Relaxed surfaces of Zr3GaN (Cmcm)

Miller indices refer to the conventional cell with roughly a = 3.4 Å, b = 11.4 Å, c = 8.9 Å. A slab's termination, or an adsorbate's site, needn't be the most stable one. Unless it was free, the lattice is the bulk crystal's, which may come from another functional.

A (130) slab (10 Ga, 10 N and 30 Zr atoms), relaxed in r2SCAN:
50
Lattice="7.6502 0 0 0 8.8491 0 0 0 26.3603" pbc="T T F"
Ga 2.075 6.637 7.48
Zr 7.482 4.849 7.925
Zr 4.858 6.637 7.861
Zr 7.482 8.425 7.925
N 5.36 4.427 8.14
N 5.36 8.846 8.14
Ga 0.941 2.212 8.301
Zr 3.202 0.448 8.47
Zr 3.202 3.977 8.47
Zr 5.808 2.212 8.663
Ga 7.554 6.637 10.075
Zr 2.718 6.637 10.247
Zr 5.348 4.862 10.42
Zr 5.348 8.412 10.42
N 3.109 0.02 10.647
N 3.109 4.405 10.647
Zr 0.886 0.465 10.847
Zr 0.886 3.959 10.847
Zr 3.595 2.212 11.019
Ga 6.349 2.212 11.35
Ga 5.262 6.637 12.612
Zr 0.433 6.637 12.809
Zr 3.043 4.831 12.856
Zr 3.043 8.443 12.856
N 0.855 0 13.18
N 0.855 4.425 13.18
Zr 6.317 0.407 13.504
Zr 6.317 4.018 13.504
Zr 1.277 2.212 13.552
Ga 4.098 2.212 13.749
Ga 3.011 6.637 15.01
Zr 5.765 6.637 15.341
Zr 0.824 4.89 15.513
Zr 0.824 8.384 15.513
N 6.251 4.444 15.714
N 6.251 8.83 15.714
Zr 4.012 0.437 15.94
Zr 4.012 3.987 15.94
Zr 6.642 2.212 16.113
Ga 1.806 2.212 16.285
Zr 3.552 6.637 17.697
Zr 6.158 4.873 17.89
Zr 6.158 8.401 17.89
Ga 0.769 6.637 18.059
N 4 0.003 18.22
N 4 4.422 18.22
Zr 1.878 0.425 18.435
Zr 1.878 4 18.435
Zr 4.501 2.212 18.499
Ga 7.285 2.212 18.88

A (011) slab (6 Ga, 6 N and 18 Zr atoms), relaxed in r2SCAN:
30
Lattice="3.3989 0 0 0 14.4374 0 0 0 24.7764" pbc="T T F"
Zr 0 13.507 7.647
Zr 1.699 10.9 7.747
Zr 0 3.058 8.488
N 1.699 4.464 8.815
Ga 1.699 0.852 8.895
Ga 1.699 8.205 8.892
N 0 11.732 8.931
Zr 0 5.89 9.358
Zr 1.699 12.622 10.164
Zr 0 9.957 10.34
Zr 1.699 3.613 11.013
Zr 0 0.893 11.164
Zr 1.699 7.618 11.775
Ga 0 5.396 12.298
N 1.699 1.795 12.388
N 0 9.014 12.388
Ga 0 12.631 12.478
Zr 1.699 10.409 13.001
Zr 0 2.697 13.612
Zr 1.699 14.414 13.764
Zr 0 8.07 14.437
Zr 1.699 5.405 14.612
Zr 0 12.137 15.419
N 0 6.296 15.846
Ga 1.699 2.738 15.881
Ga 1.699 9.822 15.885
N 1.699 13.563 15.961
Zr 0 0.532 16.289
Zr 1.699 7.127 17.03
Zr 0 4.52 17.13

A (010) slab (6 Ga, 6 N and 18 Zr atoms), relaxed in r2SCAN with the first 14 atoms held:
30
Lattice="3.3989 0 0 0 8.8491 0 0 0 30.7418" pbc="T T F"
Zr 1.699 0.417 11.834
Zr 1.699 4.008 11.834
Ga 1.699 6.637 13.204
Ga 0 2.212 13.268
Zr 0 4.841 14.638
Zr 0 8.432 14.638
Zr 1.699 2.212 15.507
N 1.699 0 16.088
N 1.699 4.425 16.088
Zr 1.699 6.637 16.669
Zr 0 0.417 17.538
Zr 0 4.008 17.538
Ga 0 6.637 18.908
Ga 1.699 2.212 18.972
Ga 0 6.637 7.589
Ga 1.699 2.212 7.769
Zr 1.699 4.851 8.912
Zr 1.699 8.422 8.912
Zr 0 2.212 9.88
N 0 4.428 10.363
N 0 8.845 10.363
Zr 0 6.637 10.96
Zr 1.699 4.856 20.358
Zr 1.699 8.418 20.358
Zr 0 2.212 21.176
N 0 0.022 21.83
N 0 4.403 21.83
Zr 0 6.637 22.357
Zr 1.699 0.543 23.16
Zr 1.699 3.881 23.16
